Relaxed structures from a DFT study of interstitial C near the interface of SiO2 on 4H-SiC(11-20)

They can include metastable forms and reference structures, such as a clean host or a free molecule. Learned potentials proposed many of the starting structures, and made any amorphous part.

A periodic cell (C81H4O57Si106, charge +1, net moment 1 μB), relaxed in r2SCAN:
248
Lattice="10.6618 0 0 0 10.0772 0 0.455 0.5969 26.1351" pbc="T T T"
C 8.096 2.135 0.51
Si 2.803 0.167 0.63
C 2.812 2.091 0.583
Si 8.118 0.215 0.723
Si 4.556 5.209 0.73
C 4.55 7.096 0.683
C 10.036 7.233 0.717
Si 6.328 7.662 0.72
C 6.416 9.544 0.652
Si 1.01 2.647 0.764
Si 6.32 2.734 0.775
C 0.934 4.543 0.77
C 6.335 4.605 0.809
Si 9.928 5.361 0.785
C 1.084 9.529 0.766
Si 1.167 7.682 0.892
Si 9.028 2.748 2.15
Si 0.129 0.184 2.235
Si 5.442 0.165 2.186
Si 3.685 2.681 2.19
C 3.682 4.564 2.242
C 7.268 7.118 2.24
Si 9.046 7.781 2.235
C 3.672 9.63 2.201
C 9.017 9.671 2.226
C 0.117 2.068 2.257
C 5.455 2.053 2.252
C 9.027 4.636 2.263
Si 1.908 5.175 2.292
Si 7.249 5.236 2.327
Si 3.711 7.727 2.27
C 1.975 7.044 2.372
C 2.791 2.069 3.739
C 8.13 2.097 3.711
C 6.356 9.626 3.731
Si 2.798 0.177 3.758
Si 8.127 0.203 3.765
Si 1.011 2.69 3.799
Si 6.347 2.692 3.787
C 1.016 4.57 3.815
C 6.345 4.58 3.811
Si 4.573 5.21 3.792
Si 9.912 5.225 3.812
C 4.609 7.108 3.782
C 9.915 7.125 3.778
Si 1.034 7.729 3.831
Si 6.375 7.742 3.784
C 1.026 9.619 3.767
Si 0.133 0.174 5.316
Si 5.463 0.173 5.294
C 0.127 2.064 5.322
C 5.462 2.065 5.311
Si 3.683 2.689 5.298
Si 9.018 2.7 5.295
C 3.686 4.578 5.318
C 9.018 4.586 5.326
Si 1.913 5.209 5.344
Si 7.243 5.214 5.341
C 1.921 7.104 5.348
C 7.254 7.109 5.311
Si 3.697 7.73 5.319
Si 9.024 7.74 5.32
C 3.688 9.619 5.293
C 9.014 9.631 5.297
Si 2.798 0.17 6.843
Si 8.128 0.174 6.844
C 2.795 2.064 6.832
C 8.127 2.068 6.831
C 4.586 7.102 6.842
C 9.916 7.108 6.848
Si 6.36 7.73 6.847
C 6.353 9.617 6.829
Si 1.018 2.688 6.867
Si 6.35 2.689 6.856
C 1.024 4.576 6.871
C 6.354 4.577 6.862
Si 4.58 5.208 6.86
Si 9.912 5.212 6.864
Si 1.03 7.729 6.875
C 1.021 9.617 6.85
C 5.46 2.061 8.387
C 10.79 2.063 8.404
Si 3.683 2.683 8.379
Si 9.016 2.688 8.386
C 3.692 4.572 8.391
C 9.024 4.576 8.389
Si 1.918 5.205 8.409
Si 7.249 5.206 8.396
C 1.921 7.101 8.399
C 7.254 7.101 8.371
Si 3.696 7.723 8.38
Si 9.027 7.728 8.387
C 3.686 9.611 8.375
C 9.017 9.616 8.377
Si 5.462 10.244 8.377
Si 10.793 10.247 8.396
C 2.79 2.053 9.903
C 8.123 2.059 9.92
Si 6.348 2.681 9.934
C 1.034 4.571 9.945
C 6.363 4.569 9.928
Si 4.588 5.198 9.931
Si 9.921 5.203 9.924
C 4.594 7.092 9.896
C 9.927 7.098 9.915
Si 1.035 7.724 9.937
Si 6.369 7.722 9.903
C 1.016 9.615 9.932
C 6.349 9.611 9.908
Si 2.793 10.238 9.919
Si 8.126 10.241 9.918
Si 1.017 2.684 9.954
Si 3.673 2.671 11.437
C 7.286 7.093 11.416
Si 3.705 7.705 11.427
Si 5.445 10.244 11.445
C 5.448 2.057 11.472
C 10.779 2.071 11.513
Si 9.009 2.681 11.461
C 3.701 4.553 11.467
C 9.041 4.569 11.454
Si 1.936 5.2 11.485
Si 7.263 5.197 11.458
C 1.934 7.094 11.464
Si 9.056 7.725 11.455
C 3.68 9.595 11.453
C 9.012 9.611 11.451
Si 10.786 10.248 11.48
C 2.742 2.026 12.918
C 4.651 7.025 12.893
Si 6.387 7.726 12.915
C 8.089 2.032 12.989
Si 6.338 2.676 13.026
C 6.383 4.556 13.01
Si 4.604 5.147 13.014
Si 9.96 5.215 12.972
C 9.964 7.098 12.997
Si 1.08 7.729 13.021
C 1.002 9.604 13.014
C 6.31 9.616 12.968
Si 2.765 10.223 12.99
Si 8.091 10.212 12.986
Si 1.025 2.711 13.068
C 1.092 4.609 13.059
Si 3.574 2.584 14.444
Si 8.98 2.708 14.437
C 7.275 7.14 14.434
Si 3.857 7.67 14.39
C 5.363 2.029 14.547
C 9.044 4.588 14.475
Si 7.298 5.283 14.479
Si 9.032 7.68 14.519
C 3.72 9.511 14.475
C 8.995 9.537 14.471
Si 5.445 10.218 14.547
Si 10.707 10.192 14.524
C 10.728 2.011 14.587
C 3.738 4.485 14.619
Si 1.999 5.31 14.619
C 2.079 7.192 14.554
H 8.502 9.913 15.374
H 2.888 2.059 15.641
O 4.778 7.254 15.718
O 0.965 5.035 15.844
O 9.7 6.892 15.85
O 3.077 9.471 15.812
O 6.207 9.469 15.796
O 5.511 2.663 15.865
O 6.458 4.999 15.852
Si 10.015 5.279 15.922
Si 6.315 7.824 15.86
O 0.57 9.436 15.882
O 8.452 2.3 15.954
O 0.346 2.394 15.998
Si 5.029 4.249 16.004
Si 1.808 8.394 15.992
Si 9.683 2.753 16.937
O 9.603 4.368 17.214
O 7.094 7.495 17.233
O 1.738 7.625 17.412
O 4.485 4.516 17.495
O 9.665 1.973 18.324
Si 7.381 8.022 18.72
O 8.715 8.928 18.912
Si 4.695 4.187 19.05
Si 1.827 7.743 19.018
O 6.032 8.735 19.212
O 3.375 8.097 19.313
O 4.096 2.739 19.391
O 6.266 4.244 19.462
O 8.829 5.864 19.52
O 0.697 8.806 19.494
C 7.881 6.527 19.762
Si 9.403 2.031 19.908
O 3.941 5.29 19.939
O 1.572 6.396 19.895
Si 4.627 8.833 19.991
Si 9.882 9.155 20.035
O 4.184 10.363 19.971
O 7.859 2.334 20.247
O 1.835 1.763 20.262
Si 3.447 1.634 20.354
O 9.809 0.605 20.517
O 10.317 3.134 20.645
Si 6.96 3.557 20.75
Si 2.624 5.581 20.823
Si 1.112 2.834 21.257
O 1.924 4.226 21.327
O 9.543 8.304 21.368
O 4.927 8.226 21.456
O 7.841 4.559 21.679
O 5.805 3.122 21.768
O 3.649 1.807 21.954
O 3.172 6.388 22.132
Si 4.561 7.11 22.553
O 5.774 6.012 22.693
Si 4.984 2.161 22.75
O 1.001 2.251 22.782
Si 7.32 5.587 22.77
Si 8.97 8.295 22.864
O 5.855 0.85 23.043
O 8.261 6.846 23.017
O 7.931 9.489 23.19
O 8 2.042 23.926
O 10.19 8.361 23.932
Si 7.163 0.613 23.957
O 10.015 3.751 24.001
O 4.446 7.868 23.966
O 4.608 2.938 24.1
Si 0.864 3.117 24.131
O 2.234 3.999 24.309
O 7.566 4.755 24.293
Si 8.686 3.236 24.766
Si 3.633 3.68 25.137
Si 3.964 8.361 25.409
Si 10.314 9.017 25.396
O 6.463 10.487 25.426
O 4.301 5.119 25.541
O 7.474 7.478 25.524
O 0.967 9.995 25.539
O 3.871 10 25.487
O 9.138 10.142 25.513
O 0.727 2.488 25.624
Si 7.783 5.878 25.591
H 6.047 2.93 25.709
O 9.369 5.598 25.681
O 2.47 7.758 25.709
H 1.916 5.541 26.036

A periodic cell (C81H4O57Si106, charge +2), relaxed in r2SCAN:
248
Lattice="10.6618 0 0 0 10.0772 0 0.455 0.5969 26.1351" pbc="T T T"
C 2.746 2.035 0.561
Si 2.792 0.11 0.657
C 8.167 2.044 0.662
Si 6.375 2.704 0.734
C 4.55 7.051 0.71
C 10.028 7.17 0.736
Si 6.328 7.641 0.74
C 6.401 9.523 0.671
Si 8.113 0.12 0.837
Si 0.963 2.619 0.775
C 0.885 4.496 0.756
C 6.338 4.571 0.798
Si 4.562 5.163 0.752
Si 9.858 5.302 0.761
C 1.075 9.478 0.801
Si 1.158 7.624 0.923
Si 5.43 0.139 2.192
C 5.453 2.027 2.215
Si 3.671 2.642 2.192
Si 9.024 2.697 2.246
C 3.66 4.519 2.246
C 3.664 9.591 2.222
Si 0.126 0.124 2.277
C 0.11 2.013 2.268
C 9.011 4.587 2.278
Si 1.885 5.128 2.298
Si 7.234 5.192 2.322
C 7.258 7.079 2.261
Si 3.706 7.682 2.292
Si 9.04 7.714 2.271
C 9.025 9.595 2.298
C 1.968 6.995 2.394
C 2.79 2.025 3.745
C 6.343 9.59 3.741
Si 2.793 0.134 3.78
Si 8.115 0.153 3.811
C 8.114 2.048 3.762
Si 1.014 2.646 3.814
Si 6.33 2.655 3.787
C 1.004 4.523 3.822
C 6.331 4.54 3.813
Si 4.559 5.167 3.802
Si 9.901 5.18 3.825
C 4.599 7.066 3.8
C 9.911 7.073 3.804
Si 6.365 7.702 3.801
C 1.024 9.572 3.796
Si 1.027 7.681 3.855
Si 0.124 0.132 5.34
Si 5.451 0.136 5.307
C 0.118 2.023 5.331
C 5.45 2.028 5.314
Si 3.676 2.652 5.309
Si 9.005 2.66 5.327
C 3.675 4.539 5.328
C 9.006 4.545 5.339
Si 7.23 5.176 5.347
C 7.244 7.071 5.327
Si 3.688 7.691 5.336
Si 9.014 7.697 5.341
C 3.68 9.579 5.311
C 9.006 9.587 5.329
Si 1.903 5.168 5.355
C 1.914 7.062 5.366
C 2.784 2.028 6.841
C 6.342 9.583 6.842
C 8.115 2.032 6.855
Si 1.009 2.653 6.877
Si 6.339 2.654 6.863
C 1.012 4.54 6.879
C 6.342 4.542 6.87
Si 4.569 5.173 6.869
Si 9.901 5.176 6.875
C 4.577 7.067 6.856
C 9.907 7.07 6.866
Si 1.019 7.693 6.889
Si 6.349 7.695 6.86
C 1.012 9.581 6.868
Si 2.788 10.212 6.856
Si 8.117 10.216 6.867
C 5.448 2.03 8.395
C 10.778 2.032 8.414
Si 3.671 2.653 8.386
Si 9.004 2.657 8.399
C 3.68 4.54 8.399
C 9.012 4.544 8.399
Si 1.907 5.174 8.416
Si 7.238 5.176 8.402
C 1.911 7.069 8.412
C 7.243 7.069 8.384
Si 3.685 7.692 8.389
Si 9.016 7.696 8.401
C 3.675 9.58 8.388
C 9.006 9.584 8.395
Si 5.449 10.214 8.387
Si 10.781 10.216 8.408
C 2.777 2.026 9.912
C 8.11 2.031 9.93
Si 6.335 2.655 9.94
C 6.351 4.542 9.935
Si 4.576 5.171 9.934
Si 9.91 5.176 9.928
C 4.583 7.064 9.906
C 9.916 7.07 9.928
Si 1.023 7.697 9.943
Si 6.356 7.696 9.911
C 1.004 9.588 9.944
C 6.337 9.585 9.921
Si 2.78 10.211 9.926
Si 8.113 10.214 9.929
Si 1.006 2.657 9.96
C 1.021 4.543 9.953
Si 3.659 2.649 11.441
C 7.275 7.07 11.428
Si 3.693 7.683 11.429
C 5.433 2.035 11.48
C 10.765 2.048 11.521
Si 8.995 2.658 11.462
C 3.688 4.53 11.47
C 9.028 4.546 11.458
Si 1.924 5.178 11.486
Si 7.251 5.175 11.46
C 1.922 7.071 11.47
Si 9.044 7.703 11.461
C 3.668 9.573 11.461
C 9 9.587 11.462
Si 5.431 10.223 11.451
Si 10.773 10.226 11.485
C 2.729 2.007 12.927
C 4.639 7.006 12.898
Si 6.372 7.711 12.917
C 8.071 2.012 12.986
Si 6.321 2.657 13.029
C 6.37 4.538 13.016
Si 4.59 5.129 13.008
Si 9.95 5.197 12.966
C 9.952 7.079 13.007
Si 1.066 7.713 13.018
C 0.99 9.587 13.022
C 6.296 9.6 12.981
Si 2.753 10.206 12.992
Si 8.076 10.193 12.989
Si 1.012 2.693 13.07
C 1.079 4.59 13.063
Si 3.558 2.571 14.45
Si 8.961 2.692 14.422
C 7.263 7.127 14.446
Si 3.839 7.655 14.384
C 9.033 4.572 14.468
Si 7.289 5.266 14.473
C 2.064 7.177 14.55
Si 9.021 7.669 14.52
C 3.712 9.496 14.478
C 8.98 9.523 14.477
Si 10.691 10.18 14.522
C 5.348 2.02 14.561
C 10.706 1.997 14.589
C 3.725 4.475 14.611
Si 1.986 5.296 14.614
Si 5.431 10.211 14.553
H 8.487 9.904 15.378
H 2.87 2.059 15.651
O 4.756 7.239 15.723
O 0.951 5.024 15.846
Si 6.283 7.813 15.839
O 3.059 9.461 15.811
O 6.19 9.456 15.815
O 8.411 2.296 15.936
O 5.494 2.671 15.876
O 6.459 4.998 15.859
Si 10.004 5.264 15.9
O 9.665 6.876 15.871
O 0.548 9.427 15.886
O 0.309 2.386 16.007
Si 5.017 4.26 15.983
Si 1.789 8.388 15.968
Si 9.635 2.75 16.916
O 9.569 4.37 17.207
O 7.02 7.522 17.28
O 1.711 7.61 17.385
O 4.472 4.604 17.459
O 9.558 1.984 18.313
Si 7.327 8.075 18.72
Si 4.713 4.375 19.018
Si 1.785 7.835 18.969
O 8.658 8.908 18.998
C 8.292 6.446 19.321
O 3.321 8.221 19.273
O 4.216 2.914 19.428
O 6.288 4.499 19.437
O 9.185 5.784 19.417
O 0.663 8.949 19.364
O 6.027 8.46 19.514
O 4.344 10.496 19.641
Si 9.368 2.144 19.896
O 3.903 5.481 19.852
O 1.5 6.518 19.883
Si 4.537 8.954 20.001
Si 9.907 9.265 20.043
O 1.988 1.813 20.212
Si 3.611 1.702 20.265
O 7.874 2.585 20.294
O 9.711 0.7 20.512
O 10.417 3.191 20.527
Si 6.946 3.809 20.758
Si 2.598 5.709 20.772
Si 1.21 2.892 21.144
O 1.983 4.302 21.252
O 9.737 8.386 21.37
O 7.793 4.936 21.545
O 4.523 8.666 21.577
O 5.807 3.397 21.807
O 3.905 1.7 21.854
O 3.087 6.526 22.086
O 5.733 6.41 22.234
Si 4.432 7.338 22.494
O 1.092 2.326 22.678
Si 5.126 2.26 22.729
Si 7.186 5.89 22.698
Si 9.087 8.401 22.849
O 8.234 7.065 22.87
O 6.2 1.129 23.037
O 8.109 9.63 23.157
Si 7.391 0.702 24.036
Si 0.918 3.234 23.986
O 10.075 3.856 23.966
O 4.448 7.823 24.015
O 10.263 8.352 23.957
O 8.429 1.979 24.134
O 4.563 2.887 24.084
O 7.134 5.188 24.158
O 2.265 4.014 24.335
Si 9.364 2.861 25.106
Si 3.658 3.639 25.161
Si 10.328 8.962 25.444
O 6.538 10.502 25.42
O 0.507 2.525 25.514
Si 7.691 5.886 25.516
Si 3.963 8.321 25.454
O 3.885 9.961 25.517
H 6.157 2.882 25.642
O 4.3 5.072 25.566
O 7.506 7.517 25.56
O 0.954 9.985 25.576
O 9.137 10.062 25.612
O 9.278 5.529 25.662
O 2.461 7.725 25.73
H 1.88 5.493 26.031

A periodic cell (C81H4O57Si106, net moment 2 μB), relaxed in r2SCAN:
248
Lattice="10.6618 0 0 0 10.0772 0 0.455 0.5969 26.1351" pbc="T T T"
C 2.831 2.045 0.602
C 8.159 2.006 0.647
Si 2.815 0.123 0.65
Si 6.39 2.698 0.748
Si 4.575 5.156 0.734
Si 9.878 5.296 0.728
C 4.569 7.05 0.698
C 10.05 7.167 0.73
Si 6.351 7.635 0.747
C 6.421 9.507 0.685
Si 8.137 0.136 0.796
Si 1.024 2.588 0.77
C 0.91 4.486 0.758
C 6.35 4.57 0.798
C 1.1 9.472 0.791
Si 1.18 7.622 0.899
Si 5.455 0.139 2.192
C 5.48 2.025 2.248
Si 3.712 2.641 2.193
Si 9.044 2.676 2.189
C 3.683 4.522 2.248
C 3.687 9.587 2.221
Si 0.143 0.126 2.255
C 0.14 2.011 2.277
C 9.029 4.576 2.254
Si 1.903 5.124 2.282
Si 7.254 5.185 2.308
C 7.282 7.07 2.271
Si 3.725 7.68 2.276
Si 9.063 7.712 2.253
C 9.042 9.589 2.28
C 1.988 6.993 2.384
C 6.367 9.586 3.746
Si 2.814 0.134 3.768
Si 8.141 0.152 3.788
C 2.812 2.026 3.752
C 8.146 2.048 3.753
Si 1.032 2.642 3.805
Si 6.363 2.65 3.787
C 1.024 4.521 3.819
C 6.356 4.538 3.815
Si 4.582 5.166 3.79
Si 9.919 5.171 3.8
C 4.62 7.066 3.796
C 9.932 7.067 3.798
Si 1.048 7.679 3.838
Si 6.389 7.7 3.794
C 1.044 9.57 3.789
Si 0.146 0.132 5.326
Si 5.475 0.136 5.3
C 0.141 2.023 5.336
C 5.475 2.028 5.321
Si 3.698 2.651 5.302
Si 9.028 2.658 5.311
C 3.697 4.54 5.326
C 9.028 4.544 5.331
Si 1.923 5.168 5.342
Si 7.252 5.174 5.338
C 7.266 7.071 5.329
Si 3.71 7.691 5.324
Si 9.037 7.695 5.328
C 3.701 9.58 5.309
C 9.028 9.586 5.322
C 1.935 7.062 5.36
C 2.807 2.03 6.843
C 6.363 9.584 6.843
Si 2.81 10.213 6.848
C 8.138 2.033 6.852
Si 1.03 2.653 6.871
Si 6.361 2.655 6.86
C 1.034 4.541 6.877
C 6.364 4.543 6.869
Si 4.59 5.174 6.861
Si 9.922 5.176 6.863
C 4.597 7.068 6.854
C 9.928 7.072 6.862
Si 1.041 7.694 6.879
Si 6.371 7.696 6.854
C 1.033 9.582 6.864
Si 8.139 10.216 6.855
C 5.469 2.033 8.398
C 10.799 2.035 8.414
Si 3.692 2.655 8.383
Si 9.024 2.66 8.393
C 3.701 4.543 8.398
C 9.033 4.548 8.395
Si 1.927 5.176 8.41
Si 7.258 5.178 8.398
C 1.932 7.072 8.409
C 7.263 7.073 8.385
Si 3.706 7.695 8.384
Si 9.037 7.698 8.393
C 3.696 9.583 8.386
C 9.026 9.587 8.392
Si 5.471 10.217 8.382
Si 10.802 10.218 8.401
C 2.798 2.03 9.912
C 8.13 2.037 9.93
Si 6.355 2.659 9.939
C 6.371 4.547 9.935
Si 4.596 5.176 9.933
Si 9.929 5.181 9.925
C 4.603 7.069 9.906
C 9.936 7.075 9.925
Si 1.044 7.701 9.939
Si 6.377 7.7 9.911
C 1.024 9.593 9.941
C 6.356 9.589 9.919
Si 2.8 10.215 9.923
Si 8.133 10.219 9.924
Si 1.024 2.661 9.957
C 1.041 4.548 9.95
Si 3.678 2.655 11.442
C 7.293 7.077 11.43
Si 3.713 7.688 11.43
Si 5.451 10.228 11.45
C 5.453 2.042 11.481
C 10.784 2.054 11.519
Si 9.014 2.665 11.465
C 3.708 4.536 11.471
C 9.047 4.553 11.458
Si 1.942 5.183 11.485
Si 7.269 5.182 11.461
C 1.941 7.077 11.468
Si 9.063 7.708 11.459
C 3.687 9.578 11.46
C 9.017 9.595 11.46
Si 10.791 10.231 11.482
C 2.747 2.014 12.925
C 4.657 7.013 12.899
Si 6.392 7.716 12.927
C 8.092 2.022 12.994
Si 6.341 2.668 13.033
C 6.389 4.548 13.015
Si 4.609 5.137 13.015
Si 9.966 5.205 12.971
C 9.969 7.088 13.002
Si 1.085 7.718 13.018
C 1.007 9.594 13.016
C 6.313 9.607 12.976
Si 2.769 10.212 12.993
Si 8.093 10.203 12.99
Si 1.029 2.7 13.07
C 1.097 4.597 13.059
Si 3.576 2.58 14.45
Si 8.983 2.705 14.438
Si 3.862 7.663 14.393
C 9.05 4.586 14.473
Si 7.304 5.279 14.482
C 7.277 7.139 14.455
C 2.084 7.183 14.545
Si 9.035 7.677 14.521
C 3.722 9.503 14.478
C 8.997 9.532 14.472
Si 10.707 10.19 14.52
C 5.363 2.027 14.557
C 10.728 2.008 14.59
C 3.742 4.481 14.617
Si 2.004 5.303 14.615
Si 5.444 10.216 14.552
H 8.507 9.907 15.378
H 2.887 2.058 15.645
O 4.78 7.253 15.721
O 0.969 5.03 15.838
O 3.074 9.457 15.812
O 6.205 9.475 15.802
O 5.501 2.665 15.877
O 6.469 4.99 15.854
Si 10.021 5.284 15.918
O 9.705 6.895 15.85
Si 6.312 7.83 15.884
O 0.571 9.438 15.874
O 8.449 2.303 15.953
O 0.341 2.392 16.002
Si 5.03 4.257 16.008
Si 1.798 8.383 15.979
Si 9.677 2.766 16.938
O 9.599 4.381 17.205
O 7.048 7.542 17.285
O 1.683 7.59 17.376
O 4.481 4.585 17.477
O 9.648 2.024 18.338
Si 7.328 8.04 18.791
Si 1.731 7.835 18.974
O 8.596 9.039 18.986
Si 4.652 4.359 19.06
O 3.272 8.22 19.237
O 0.614 8.956 19.324
O 4.05 2.934 19.441
O 5.947 8.631 19.357
O 6.207 4.426 19.508
O 8.934 5.925 19.472
O 4.161 0.457 19.617
O 3.835 5.492 19.844
C 7.996 6.579 19.77
Si 9.37 2.163 19.921
O 1.456 6.534 19.908
Si 4.486 9 19.931
Si 9.852 9.292 20.011
O 1.836 1.863 20.242
O 7.835 2.521 20.222
Si 3.451 1.72 20.285
O 9.752 0.73 20.525
O 10.322 3.245 20.637
Si 6.906 3.703 20.785
Si 2.55 5.72 20.797
Si 1.118 2.929 21.244
O 1.932 4.325 21.304
O 9.727 8.441 21.363
O 4.488 8.7 21.512
O 7.732 4.718 21.715
O 5.756 3.171 21.763
O 3.73 1.676 21.879
O 3.091 6.547 22.087
O 5.754 6.484 22.114
Si 4.442 7.379 22.437
Si 7.169 5.908 22.637
Si 5.01 2.132 22.731
O 1.043 2.304 22.747
O 8.344 6.958 22.839
Si 9.075 8.367 22.828
O 5.952 0.885 23.05
O 8 9.512 23.17
O 10.257 8.364 23.938
Si 7.234 0.596 23.991
O 8.163 1.931 24.007
O 4.476 7.85 23.973
O 4.563 2.859 24.088
Si 0.887 3.093 24.148
O 10.052 3.71 24.097
O 6.936 5.368 24.151
O 2.248 3.984 24.332
Si 8.745 3.146 24.927
Si 3.644 3.634 25.148
Si 3.99 8.322 25.425
Si 10.328 8.962 25.425
O 6.493 10.423 25.441
Si 7.683 5.884 25.488
O 3.886 9.96 25.509
O 0.801 2.394 25.62
O 4.295 5.069 25.563
O 9.294 5.609 25.616
O 7.536 7.53 25.582
O 0.99 9.931 25.568
O 9.155 10.068 25.585
H 6.113 2.845 25.697
O 2.497 7.708 25.722
H 1.906 5.475 26.03

A periodic cell (C81H4O57Si106, charge -1, net moment 1 μB), relaxed in r2SCAN:
248
Lattice="10.6618 0 0 0 10.0772 0 0.455 0.5969 26.1351" pbc="T T T"
C 8.121 2.161 0.545
Si 2.845 0.219 0.609
C 2.856 2.148 0.575
Si 6.362 2.855 0.726
C 6.399 4.729 0.696
Si 4.638 5.27 0.682
C 4.593 7.164 0.658
C 6.43 9.613 0.737
Si 8.129 0.289 0.783
Si 1.052 2.703 0.778
C 0.965 4.597 0.78
Si 9.939 5.411 0.752
C 10.088 7.288 0.775
Si 6.39 7.728 0.761
C 1.129 9.58 0.778
Si 1.215 7.73 0.888
Si 9.041 2.798 2.124
Si 0.158 0.238 2.236
Si 5.476 0.247 2.212
C 5.497 2.135 2.249
Si 3.736 2.748 2.17
C 3.725 4.629 2.217
C 9.05 4.688 2.249
Si 7.27 5.301 2.233
Si 3.755 7.784 2.242
C 3.708 9.691 2.198
C 0.145 2.122 2.268
Si 1.95 5.229 2.274
C 7.306 7.185 2.297
Si 9.078 7.832 2.259
C 9.052 9.72 2.27
C 2.022 7.099 2.376
Si 2.826 0.234 3.741
C 2.821 2.126 3.73
C 8.159 2.153 3.723
Si 8.155 0.261 3.778
Si 1.039 2.745 3.788
Si 6.378 2.759 3.768
C 1.045 4.624 3.809
C 6.382 4.643 3.78
Si 4.611 5.264 3.758
Si 9.934 5.272 3.786
C 4.641 7.166 3.777
C 9.951 7.172 3.801
Si 1.067 7.779 3.821
Si 6.409 7.8 3.795
C 1.058 9.67 3.775
C 6.383 9.688 3.762
Si 0.159 0.224 5.309
Si 5.488 0.231 5.294
C 0.152 2.115 5.323
C 5.487 2.123 5.309
Si 3.71 2.743 5.278
Si 9.04 2.751 5.283
C 3.714 4.632 5.303
C 9.044 4.637 5.321
Si 1.939 5.259 5.325
Si 7.268 5.267 5.309
C 1.95 7.155 5.349
C 7.282 7.162 5.331
Si 3.725 7.782 5.3
Si 9.052 7.788 5.321
C 3.713 9.672 5.291
C 9.041 9.68 5.315
Si 2.82 0.219 6.827
Si 8.149 0.223 6.842
C 2.816 2.113 6.823
C 8.147 2.117 6.833
Si 6.37 2.74 6.842
C 6.377 4.627 6.849
Si 4.602 5.256 6.836
Si 9.933 5.259 6.849
C 4.609 7.151 6.836
Si 6.383 7.779 6.843
C 6.373 9.668 6.838
Si 1.039 2.736 6.853
C 1.046 4.624 6.863
C 9.94 7.154 6.858
Si 1.053 7.776 6.863
C 1.044 9.665 6.852
Si 0.148 0.214 8.386
Si 5.479 0.213 8.369
C 5.477 2.107 8.383
C 10.806 2.108 8.399
Si 3.699 2.729 8.36
Si 9.031 2.733 8.376
C 3.709 4.617 8.376
C 9.041 4.621 8.383
Si 1.935 5.249 8.392
Si 7.266 5.251 8.377
C 1.94 7.146 8.396
C 7.272 7.146 8.374
Si 3.714 7.768 8.362
Si 9.046 7.772 8.382
C 3.703 9.657 8.37
C 9.034 9.661 8.383
C 2.802 2.094 9.89
C 8.135 2.101 9.918
Si 1.029 2.725 9.941
Si 6.359 2.723 9.923
C 1.046 4.612 9.934
C 6.376 4.611 9.916
Si 4.601 5.239 9.908
Si 9.933 5.244 9.913
C 4.608 7.133 9.884
C 9.941 7.139 9.916
Si 1.048 7.765 9.925
Si 6.383 7.764 9.894
C 1.028 9.657 9.93
C 6.362 9.653 9.908
Si 2.806 10.279 9.904
Si 8.139 10.283 9.913
Si 3.681 2.709 11.419
C 3.709 4.59 11.443
C 9.049 4.607 11.447
Si 7.271 5.235 11.442
C 7.296 7.131 11.411
Si 3.715 7.743 11.406
Si 9.065 7.762 11.449
C 3.69 9.633 11.443
Si 5.456 10.282 11.437
C 5.458 2.095 11.466
C 10.786 2.108 11.505
Si 9.016 2.719 11.457
Si 1.943 5.238 11.468
C 1.942 7.132 11.455
C 9.02 9.649 11.451
Si 10.794 10.286 11.471
C 2.744 2.057 12.895
C 4.658 7.059 12.867
Si 6.394 7.76 12.905
C 8.099 2.067 12.993
Si 6.344 2.709 13.021
C 1.092 4.642 13.041
C 6.389 4.59 12.992
Si 4.608 5.182 12.982
Si 9.961 5.25 12.965
C 9.965 7.132 12.995
Si 1.081 7.764 13.008
C 1.006 9.639 13.008
C 6.318 9.651 12.963
Si 8.099 10.247 12.985
Si 2.769 10.257 12.975
Si 1.028 2.745 13.057
Si 3.576 2.613 14.416
Si 8.988 2.74 14.448
C 7.275 7.165 14.426
Si 3.848 7.7 14.354
C 5.362 2.055 14.54
C 9.046 4.619 14.472
Si 7.295 5.309 14.467
C 2.077 7.221 14.531
Si 9.03 7.711 14.518
C 3.721 9.541 14.458
C 9 9.569 14.471
Si 5.449 10.24 14.543
Si 10.715 10.221 14.524
C 10.737 2.043 14.59
C 3.733 4.514 14.562
Si 2 5.341 14.592
H 8.505 9.941 15.376
H 2.879 2.1 15.611
O 4.751 7.263 15.67
O 6.437 5.007 15.822
O 0.967 5.064 15.82
O 9.702 6.921 15.844
Si 6.288 7.82 15.85
O 3.079 9.493 15.794
O 6.202 9.47 15.783
O 5.469 2.697 15.861
Si 10.018 5.309 15.918
O 0.58 9.454 15.875
O 8.469 2.34 15.97
O 0.357 2.43 16
Si 4.99 4.292 15.96
Si 1.818 8.408 15.986
Si 9.703 2.784 16.962
O 9.62 4.409 17.223
O 6.983 7.398 17.222
O 4.317 4.611 17.378
O 1.766 7.611 17.386
O 9.716 2.006 18.343
Si 6.819 7.887 18.748
O 5.393 8.647 18.802
Si 4.491 4.2 18.923
Si 1.504 7.757 18.988
O 8.095 8.82 19.096
O 6.038 3.844 19.169
O 10.739 8.469 19.166
O 3.595 2.931 19.284
O 2.758 8.594 19.53
O 4.197 0.565 19.737
O 6.658 6.606 19.694
O 1.517 6.382 19.849
Si 9.344 1.912 19.918
O 3.919 5.379 19.859
Si 4.257 9.053 19.862
Si 9.446 8.966 20.017
O 7.769 2.155 20.13
O 1.672 1.696 20.337
Si 3.289 1.736 20.31
O 9.678 10.508 20.421
Si 6.803 3.37 20.514
O 10.179 3.006 20.764
Si 2.598 5.6 20.784
O 7.619 4.59 21.128
O 8.731 6.726 21.073
Si 7.206 6.131 21.154
Si 1.023 2.83 21.317
O 1.854 4.238 21.258
O 4.63 8.567 21.351
C 9.11 7.975 21.497
O 5.733 3.028 21.637
O 3.594 1.805 21.902
O 3.216 6.435 22.044
O 5.946 6.467 22.146
Si 4.568 7.311 22.373
Si 4.929 2.168 22.72
O 1.051 2.27 22.837
O 5.787 0.885 23.126
Si 8.746 8.13 23.273
O 7.737 9.385 23.456
O 8.137 6.67 23.62
O 4.481 7.883 23.891
O 8.058 1.94 23.961
O 4.561 3.027 24.018
O 10.027 3.703 24.027
O 10.16 8.408 24.041
Si 7.088 0.64 24.064
Si 0.864 3.14 24.183
O 2.216 4.062 24.333
O 7.593 4.449 24.491
Si 8.638 3.246 24.759
Si 3.646 3.755 25.119
Si 7.907 5.983 25.166
Si 4.011 8.394 25.358
O 4.304 5.19 25.522
Si 10.326 9.074 25.481
O 3.872 10.036 25.451
O 9.47 5.675 25.624
O 1.008 10.025 25.559
O 9.181 10.208 25.61
O 6.414 10.596 25.55
O 0.785 2.499 25.669
O 7.652 7.627 25.685
O 2.517 7.797 25.702
H 5.998 2.946 25.765
H 1.945 5.584 26.041
